Relaxed structures from a DFT study of As on Ga's site at the Ga core of the Frank partial of vacancy type in GaAs (F-43m)

They can include metastable forms and reference structures, such as a clean host or a free molecule. Learned potentials proposed many of the starting structures, and made any amorphous part.

The defect in the dipole's cell (As309Ga307), relaxed in r2SCAN:
616
Lattice="21.3215 -21.2769 -1.8854 20.0624 21.2769 1.9412 0 0 16.0337" pbc="T T T"
Ga 26.29 -11.029 0.031
As 26.293 -8.57 0.038
Ga 28.536 -7.592 0.016
As 33.074 -7.446 0.03
Ga 7.867 -6.649 0.042
Ga 35.284 -6.262 0.045
As 28.505 -5.181 0.039
Ga 24.011 -4.534 0.049
As 7.917 -4.179 0.031
Ga 30.559 -3.874 0.046
As 35.3 -3.74 0.035
Ga 10.279 -3.626 -0.031
Ga 3.361 -2.957 0.028
Ga 37.66 -2.853 0.045
Ga 29.562 -1.683 -0.017
Ga 26.381 -1.22 0.031
As 3.51 -0.471 0.04
As 37.777 -0.36 0.019
As 19.118 -18.341 0.083
Ga 21.502 -17.577 0.09
As 21.589 -15.113 0.07
Ga 23.944 -14.331 0.06
Ga 16.951 -14.104 0.074
As 23.973 -11.867 0.051
As 17.003 -11.64 0.068
Ga 19.348 -10.947 0.065
Ga 12.425 -10.422 0.077
As 19.38 -8.498 0.064
As 12.443 -7.965 0.089
Ga 21.702 -7.749 0.056
Ga 14.81 -7.4 0.06
As 21.71 -5.304 0.058
As 14.843 -4.968 0.062
Ga 17.187 -4.333 0.069
As 24.11 -2.1 0.052
As 17.237 -1.914 0.092
Ga 19.549 -1.175 0.071
Ga 12.699 -0.599 0.096
Ga 14.937 2.118 0.219
As 12.584 1.734 0.871
Ga 9.47 7.58 1.787
As 7.36 6.19 1.939
As 14.089 7.66 1.925
As 9.533 10.04 1.877
As 16.307 11.027 1.949
Ga 11.686 11.343 1.913
Ga 27.461 -14.282 2.036
As 27.477 -11.779 2.042
Ga 29.688 -10.609 2.017
As 29.765 -8.145 2.034
Ga 25.156 -7.747 2.045
Ga 31.901 -6.771 2.04
Ga 27.414 -4.335 2.046
As 31.904 -4.261 2.044
As 4.51 -3.838 2.031
Ga 6.899 -3.17 2.033
Ga 34.09 -2.943 2.035
As 7.18 -0.655 2.023
As 34.203 -0.335 1.98
Ga 4.823 0.318 2.019
Ga 38.98 0.455 2.041
Ga 32.042 0.918 1.962
As 22.916 1.176 2.033
Ga 25.196 1.981 1.992
As 4.972 2.821 2.009
As 32.186 3.426 1.987
Ga 7.376 3.611 2.018
Ga 34.557 4.024 2.01
As 25.266 4.377 2.017
As 18.523 4.524 2.046
Ga 27.623 4.882 2.014
Ga 20.809 5.305 2.027
As 34.658 6.509 2.006
As 27.723 7.323 2.015
As 20.836 7.743 1.995
Ga 30.102 7.83 2.009
Ga 23.149 8.483 1.997
Ga 16.334 8.586 1.964
As 30.121 10.293 1.999
As 23.185 10.924 1.982
Ga 25.526 11.598 1.987
Ga 18.612 11.867 1.964
As 25.565 14.045 1.977
As 18.641 14.323 1.952
Ga 20.981 15.105 1.964
As 21.053 17.564 1.955
As 22.688 -18.404 2.099
Ga 17.95 -17.493 2.087
As 25.122 -15.142 2.067
As 18.07 -15.013 2.077
Ga 20.43 -14.274 2.076
As 20.484 -11.81 2.067
As 13.531 -11.374 2.068
Ga 22.82 -11.036 2.057
Ga 15.886 -10.738 2.072
As 22.847 -8.576 2.057
As 15.914 -8.284 2.074
As 8.959 -7.58 2.053
Ga 18.262 -7.631 2.068
Ga 11.308 -6.975 2.063
As 25.159 -5.292 2.052
As 18.287 -5.193 2.073
As 11.323 -4.491 2.07
Ga 20.6 -4.457 2.064
Ga 13.73 -4.121 2.068
As 20.676 -2.02 2.066
As 27.751 -1.893 2.062
As 13.7 -1.725 2.077
Ga 22.982 -1.252 2.056
Ga 16.075 -1.079 2.083
As 16.236 1.314 2.095
Ga 18.498 2.094 2.064
Ga 13.985 5.266 2.13
As 11.562 4.753 2.541
As 12.731 1.497 3.387
As 10.846 6.894 3.663
Ga 29.706 -1.634 3.933
Ga 12.895 8.287 3.907
As 12.892 10.719 3.924
As 15.155 14.25 3.94
As 17.515 17.598 3.943
As 19.993 20.877 3.944
Ga 26.278 -11.029 4.046
As 26.286 -8.568 4.049
As 12.445 -7.953 4.043
Ga 28.516 -7.566 4.029
As 33.08 -7.46 4.043
As 28.502 -5.166 4.042
As 35.3 -3.743 4.045
Ga 3.361 -2.96 4.027
Ga 26.36 -1.167 4.046
As 3.515 -0.476 3.999
As 37.748 -0.355 4.047
Ga 1.18 0.398 3.993
As 30.832 0.489 3.987
Ga 35.403 0.506 4.026
Ga 15.024 2.112 4.031
As 8.551 2.614 4.046
As 35.634 3.042 4.022
Ga 3.754 3.656 3.995
Ga 31.122 4.345 4.03
As 21.891 4.455 4.043
Ga 24.192 5.201 4.047
Ga 17.42 5.348 4.049
As 31.179 6.842 4.01
Ga 33.548 7.434 4.014
As 24.259 7.627 4.004
As 17.432 7.781 3.989
Ga 26.602 8.266 3.984
Ga 19.728 8.588 4
As 26.64 10.7 3.984
As 19.747 11.035 3.976
Ga 29.016 11.236 3.996
Ga 15.133 11.774 3.952
Ga 22.072 11.799 3.983
As 22.122 14.254 3.971
Ga 24.476 14.965 3.982
Ga 17.473 15.13 3.954
Ga 19.883 18.4 3.954
As 19.12 -18.343 4.098
Ga 21.503 -17.581 4.104
As 21.587 -15.116 4.083
Ga 23.941 -14.336 4.074
Ga 16.951 -14.108 4.077
As 23.965 -11.87 4.064
As 17.003 -11.644 4.073
Ga 19.349 -10.948 4.071
Ga 12.433 -10.409 4.055
As 19.381 -8.499 4.07
Ga 21.704 -7.749 4.062
Ga 14.809 -7.381 4.083
Ga 7.86 -6.645 4.057
Ga 35.286 -6.265 4.056
As 21.709 -5.304 4.066
As 14.833 -4.943 4.094
Ga 24.008 -4.526 4.054
Ga 17.182 -4.33 4.079
As 7.902 -4.171 4.062
Ga 30.563 -3.878 4.052
Ga 37.655 -2.85 4.059
As 24.101 -2.09 4.065
As 17.235 -1.91 4.07
Ga 19.547 -1.168 4.061
Ga 12.704 -0.789 4.136
Ga 8.251 0.11 4.148
As 26.06 1.223 4.123
As 19.528 1.263 4.096
Ga 21.821 2.023 4.057
As 28.679 4.074 4.095
As 15.16 4.505 4.09
Ga 10.269 -3.65 4.175
Ga 11.02 3.096 4.253
As 28.437 1.696 4.592
As 10.351 -1.23 4.816
Ga 9.557 7.336 5.788
As 9.599 9.886 5.833
As 7.349 6.152 5.901
As 13.99 7.529 5.94
Ga 11.687 11.32 5.926
Ga 27.496 -14.303 6.048
As 27.492 -11.795 6.037
Ga 29.718 -10.654 5.958
As 29.777 -8.174 6.005
Ga 31.899 -6.77 6.04
Ga 27.411 -4.344 6.041
As 4.474 -3.853 6.04
As 27.759 -1.908 6.02
Ga 4.675 0.339 6.029
Ga 32.061 0.833 6.026
As 4.956 2.823 5.998
As 32.197 3.378 6.037
Ga 7.377 3.603 6.019
Ga 34.557 4.018 6.032
As 34.657 6.503 6.021
As 27.7 7.456 6.01
As 20.848 7.736 6.003
Ga 30.104 7.853 5.999
Ga 16.246 8.519 5.983
Ga 23.157 8.486 6.007
As 30.129 10.311 5.999
As 23.185 10.925 5.99
As 16.283 10.981 5.963
Ga 25.531 11.578 5.995
Ga 18.591 11.845 5.976
As 25.563 14.032 5.989
As 18.631 14.307 5.962
Ga 20.973 15.097 5.971
As 21.051 17.559 5.96
As 22.7 -18.404 6.112
Ga 17.952 -17.49 6.101
As 25.141 -15.143 6.075
As 18.067 -15.01 6.086
Ga 20.425 -14.273 6.084
As 20.481 -11.809 6.076
As 13.536 -11.325 6.074
Ga 22.815 -11.034 6.067
Ga 15.897 -10.735 6.077
As 22.844 -8.575 6.066
As 15.922 -8.291 6.076
Ga 25.152 -7.746 6.053
As 8.974 -7.586 6.057
Ga 18.265 -7.631 6.076
Ga 11.358 -7.102 6.074
As 25.155 -5.293 6.055
As 18.283 -5.197 6.08
As 11.409 -4.673 6.083
Ga 20.595 -4.462 6.07
As 31.904 -4.258 6.052
Ga 13.743 -4.017 6.101
Ga 6.84 -3.171 6.063
Ga 34.1 -2.955 6.052
As 20.642 -2.029 6.076
As 13.85 -1.572 6.144
Ga 22.951 -1.262 6.068
Ga 16.197 -1.035 6.092
As 6.93 -0.639 6.084
As 34.231 -0.356 6.074
Ga 38.986 0.453 6.057
As 22.814 1.163 6.103
As 16.034 1.368 6.139
Ga 18.362 2.111 6.088
As 25.289 4.37 6.057
As 18.491 4.536 6.076
Ga 13.89 5.081 6.076
Ga 27.62 5.063 6.067
Ga 20.789 5.295 6.052
Ga 25.045 1.965 6.166
As 12.101 3.438 6.386
Ga 28.549 1.855 7.183
As 10.382 -1.195 7.341
As 10.704 6.87 7.844
As 30.509 0.53 7.933
Ga 12.828 8.208 7.938
As 12.875 10.67 7.936
Ga 26.291 -11.029 8.045
Ga 28.539 -7.593 8.022
As 28.512 -5.181 8.035
As 7.918 -4.178 8.047
Ga 10.28 -3.625 7.985
Ga 3.362 -2.957 8.046
Ga 29.545 -1.678 7.986
Ga 26.369 -1.237 8.01
Ga 8.34 0.206 7.963
Ga 1.178 0.399 8.034
As 26.369 1.151 8.025
As 8.586 2.823 8.046
As 35.642 3.039 8.039
Ga 3.775 3.656 8.004
As 28.744 4.115 7.998
Ga 31.143 4.474 7.995
Ga 24.187 5.218 8.043
As 31.211 6.93 8.008
Ga 33.574 7.487 8.017
As 24.255 7.639 8.025
As 17.44 7.781 7.985
Ga 26.601 8.269 8.038
Ga 19.733 8.586 7.997
As 26.637 10.701 8.013
As 19.747 11.033 7.982
Ga 29.011 11.233 8.004
Ga 15.113 11.759 7.958
Ga 22.071 11.794 7.992
As 15.149 14.244 7.952
As 22.113 14.247 7.98
Ga 24.463 14.954 7.986
Ga 17.469 15.128 7.963
As 17.517 17.599 7.953
Ga 19.889 18.404 7.963
As 20.017 20.881 7.954
As 19.123 -18.343 8.106
Ga 21.505 -17.576 8.109
As 21.59 -15.113 8.087
Ga 23.945 -14.331 8.076
Ga 16.95 -14.103 8.089
As 23.973 -11.867 8.067
As 17.003 -11.638 8.085
Ga 19.349 -10.948 8.081
Ga 12.431 -10.412 8.091
As 26.294 -8.57 8.05
As 19.38 -8.498 8.08
As 12.445 -7.957 8.105
Ga 21.702 -7.75 8.071
Ga 14.813 -7.396 8.076
As 33.075 -7.448 8.05
Ga 7.868 -6.649 8.057
Ga 35.283 -6.262 8.07
As 21.707 -5.305 8.073
As 14.843 -4.964 8.079
Ga 24.007 -4.536 8.061
Ga 17.186 -4.332 8.087
Ga 30.561 -3.861 8.054
As 35.297 -3.739 8.068
Ga 37.657 -2.853 8.073
As 24.097 -2.102 8.063
As 17.234 -1.913 8.111
Ga 19.545 -1.174 8.095
Ga 12.699 -0.598 8.114
As 3.511 -0.472 8.059
As 37.763 -0.359 8.076
Ga 35.425 0.505 8.075
As 19.505 1.257 8.082
Ga 21.784 2.024 8.109
As 15.099 4.522 8.122
As 21.892 4.455 8.058
Ga 17.374 5.351 8.087
Ga 14.937 2.118 8.24
Ga 10.725 4.362 8.163
As 12.582 1.734 8.89
Ga 9.471 7.578 9.803
As 14.088 7.659 9.943
As 9.534 10.038 9.893
Ga 11.687 11.341 9.93
Ga 29.687 -10.608 10.031
As 29.76 -8.143 10.047
Ga 27.412 -4.37 10.045
As 4.513 -3.839 10.048
Ga 6.901 -3.171 10.05
As 27.728 -1.938 10.04
As 7.184 -0.656 10.039
As 34.059 -0.298 10.033
Ga 4.829 0.318 10.035
Ga 31.847 1.008 9.983
As 4.974 2.821 10.025
As 32.16 3.482 10.021
Ga 7.376 3.611 10.033
Ga 34.552 4.028 10.029
As 25.29 4.364 10.043
Ga 27.64 4.912 10.037
As 7.361 6.19 9.955
As 34.655 6.515 10.024
As 27.725 7.347 10.018
As 20.835 7.749 10.017
Ga 30.104 7.855 10.018
Ga 23.147 8.49 10.025
Ga 16.333 8.587 9.983
As 30.124 10.312 10.012
As 23.184 10.93 10.003
As 16.307 11.028 9.968
Ga 25.527 11.6 10.007
Ga 18.612 11.868 9.982
As 25.565 14.047 9.994
As 18.642 14.323 9.971
Ga 20.981 15.106 9.982
As 21.054 17.565 9.974
As 22.694 -18.405 10.116
Ga 17.948 -17.491 10.103
As 25.123 -15.141 10.083
As 18.068 -15.012 10.093
Ga 20.429 -14.275 10.092
Ga 27.462 -14.281 10.052
As 20.483 -11.811 10.084
As 27.476 -11.778 10.057
As 13.549 -11.341 10.085
Ga 22.818 -11.039 10.074
Ga 15.901 -10.719 10.089
As 22.844 -8.581 10.072
As 15.923 -8.269 10.091
Ga 25.153 -7.757 10.058
As 8.96 -7.576 10.07
Ga 18.27 -7.623 10.085
Ga 11.309 -6.972 10.08
Ga 31.895 -6.771 10.055
As 25.153 -5.305 10.061
As 18.293 -5.186 10.091
As 11.323 -4.488 10.087
Ga 20.607 -4.452 10.081
As 31.893 -4.261 10.058
Ga 13.73 -4.119 10.086
Ga 34.063 -2.925 10.055
As 20.683 -2.015 10.085
As 13.7 -1.724 10.095
Ga 22.99 -1.246 10.074
Ga 16.075 -1.078 10.105
Ga 38.987 0.452 10.073
As 22.976 1.182 10.073
As 16.225 1.314 10.125
Ga 25.288 1.959 10.061
Ga 18.483 2.098 10.106
As 18.519 4.527 10.071
Ga 13.984 5.266 10.148
Ga 20.804 5.311 10.058
As 11.561 4.75 10.558
As 12.72 1.496 11.405
As 10.845 6.891 11.681
Ga 12.894 8.285 11.925
As 12.891 10.718 11.942
Ga 28.515 -7.569 12.046
Ga 3.365 -2.961 12.044
Ga 29.544 -1.69 11.991
As 3.527 -0.477 12.015
Ga 1.196 0.397 12.008
As 30.539 0.504 12.017
Ga 35.363 0.516 12.031
As 35.626 3.047 12.037
Ga 3.758 3.657 12.011
Ga 31.127 4.477 12.043
As 31.213 6.934 12.028
Ga 33.579 7.477 12.032
As 24.267 7.622 12.021
As 17.43 7.783 12.008
Ga 26.61 8.266 12.004
Ga 19.725 8.592 12.02
As 26.643 10.7 12.003
As 19.747 11.038 11.994
Ga 29.017 11.241 12.015
Ga 15.132 11.773 11.971
Ga 22.073 11.802 12.002
As 15.155 14.249 11.961
As 22.124 14.256 11.989
Ga 24.479 14.964 12
Ga 17.473 15.129 11.974
As 17.517 17.597 11.965
Ga 19.884 18.4 11.974
As 19.999 20.876 11.969
As 19.122 -18.343 12.108
Ga 21.505 -17.58 12.118
As 21.587 -15.116 12.099
Ga 23.941 -14.336 12.091
Ga 16.949 -14.108 12.096
As 23.965 -11.871 12.081
As 17.004 -11.643 12.09
Ga 26.278 -11.031 12.063
Ga 19.35 -10.949 12.089
Ga 12.438 -10.399 12.075
As 26.284 -8.57 12.066
As 19.382 -8.499 12.088
As 12.449 -7.944 12.061
Ga 21.704 -7.752 12.079
As 33.076 -7.456 12.059
Ga 14.813 -7.374 12.101
Ga 7.86 -6.647 12.076
Ga 35.28 -6.258 12.071
As 21.712 -5.307 12.082
As 28.499 -5.171 12.058
As 14.838 -4.937 12.112
Ga 24.013 -4.54 12.07
Ga 17.188 -4.326 12.097
As 7.902 -4.172 12.08
Ga 30.558 -3.87 12.063
As 35.288 -3.731 12.058
Ga 37.648 -2.846 12.074
As 24.102 -2.106 12.079
As 17.242 -1.906 12.088
Ga 19.555 -1.165 12.08
Ga 26.367 -1.227 12.051
As 37.721 -0.35 12.059
As 26.39 1.154 12.074
As 19.55 1.266 12.118
Ga 21.852 2.021 12.079
Ga 15.009 2.112 12.054
As 8.548 2.614 12.064
As 28.737 4.108 12.061
As 15.155 4.505 12.109
As 21.905 4.455 12.061
Ga 24.213 5.193 12.067
Ga 17.414 5.352 12.07
Ga 10.269 -3.651 12.194
Ga 12.702 -0.791 12.154
Ga 8.251 0.11 12.165
Ga 11.014 3.096 12.272
As 10.35 -1.232 12.835
Ga 28.616 1.815 12.813
Ga 9.555 7.34 13.807
As 7.348 6.154 13.919
As 9.596 9.892 13.851
Ga 11.685 11.323 13.943
Ga 29.715 -10.65 13.978
As 29.771 -8.169 14.027
As 34.149 -0.333 14.048
Ga 4.678 0.34 14.047
Ga 31.949 0.869 14.021
As 4.956 2.824 14.016
As 32.163 3.409 14.029
Ga 7.375 3.604 14.037
Ga 34.538 4.019 14.041
Ga 27.669 5.054 14.044
As 34.654 6.507 14.037
As 13.988 7.53 13.959
As 27.712 7.45 14.03
As 20.85 7.737 14.017
Ga 30.109 7.875 14.03
Ga 16.244 8.519 14.001
Ga 23.161 8.486 14.019
As 30.134 10.328 14.022
As 23.187 10.924 14.006
As 16.283 10.981 13.98
Ga 25.534 11.573 14.016
Ga 18.591 11.845 13.993
As 25.565 14.028 14.007
As 18.634 14.306 13.979
Ga 20.975 15.097 13.989
As 21.055 17.558 13.977
As 22.7 -18.403 14.127
Ga 17.949 -17.489 14.108
As 25.14 -15.143 14.092
As 18.066 -15.01 14.103
Ga 20.425 -14.273 14.101
Ga 27.495 -14.302 14.066
As 20.48 -11.81 14.094
As 27.49 -11.793 14.056
As 13.538 -11.323 14.092
Ga 22.814 -11.036 14.085
Ga 15.899 -10.734 14.094
As 22.842 -8.578 14.084
As 15.925 -8.289 14.093
Ga 25.151 -7.752 14.072
As 8.973 -7.588 14.078
Ga 18.268 -7.628 14.093
Ga 11.357 -7.103 14.094
Ga 31.893 -6.769 14.056
As 25.153 -5.301 14.077
As 18.291 -5.193 14.097
As 11.409 -4.674 14.101
Ga 20.604 -4.458 14.087
Ga 27.412 -4.364 14.069
As 31.892 -4.255 14.068
Ga 13.743 -4.018 14.119
As 4.476 -3.854 14.058
Ga 6.841 -3.172 14.081
Ga 34.083 -2.944 14.064
As 20.66 -2.023 14.092
As 27.746 -1.936 14.061
Ga 22.973 -1.256 14.084
Ga 16.197 -1.034 14.108
As 6.932 -0.64 14.102
Ga 38.999 0.451 14.052
As 22.937 1.171 14.079
Ga 25.22 1.914 14.075
Ga 18.361 2.111 14.095
As 25.337 4.342 14.051
As 18.493 4.537 14.09
Ga 13.887 5.082 14.094
Ga 20.793 5.296 14.061
As 13.851 -1.573 14.161
As 16.032 1.368 14.153
As 12.099 3.438 14.404
Ga 28.632 1.817 15.293
As 10.382 -1.195 15.361
As 10.702 6.872 15.862
Ga 8.339 0.207 15.981
Ga 1.177 0.4 16.047
As 30.579 0.499 16.036
Ga 35.445 0.505 16.033
As 35.638 3.04 16.039
Ga 3.774 3.657 16.021
As 28.746 4.113 16.03
Ga 31.142 4.466 16.03
Ga 24.203 5.204 16.022
As 31.215 6.926 16.03
Ga 33.576 7.487 16.037
As 24.259 7.628 16.029
As 17.441 7.78 16
Ga 12.827 8.21 15.955
Ga 19.734 8.585 16.01
As 12.874 10.671 15.952
As 26.64 10.688 16.033
As 19.748 11.031 15.998
Ga 29.011 11.231 16.028
Ga 15.112 11.76 15.973
Ga 22.072 11.792 16.007
As 15.149 14.244 15.963
As 22.114 14.246 15.997
Ga 24.464 14.953 16.003
Ga 17.47 15.128 15.976
As 17.519 17.599 15.963
Ga 19.892 18.404 15.976
As 20.027 20.88 15.959
As 26.404 1.163 16.073
As 19.529 1.257 16.066
Ga 21.817 2.018 16.06
As 8.585 2.824 16.063
As 15.099 4.522 16.137
As 21.904 4.452 16.057
Ga 17.374 5.351 16.099
Ga 26.608 8.252 16.056
Ga 10.723 4.364 16.18
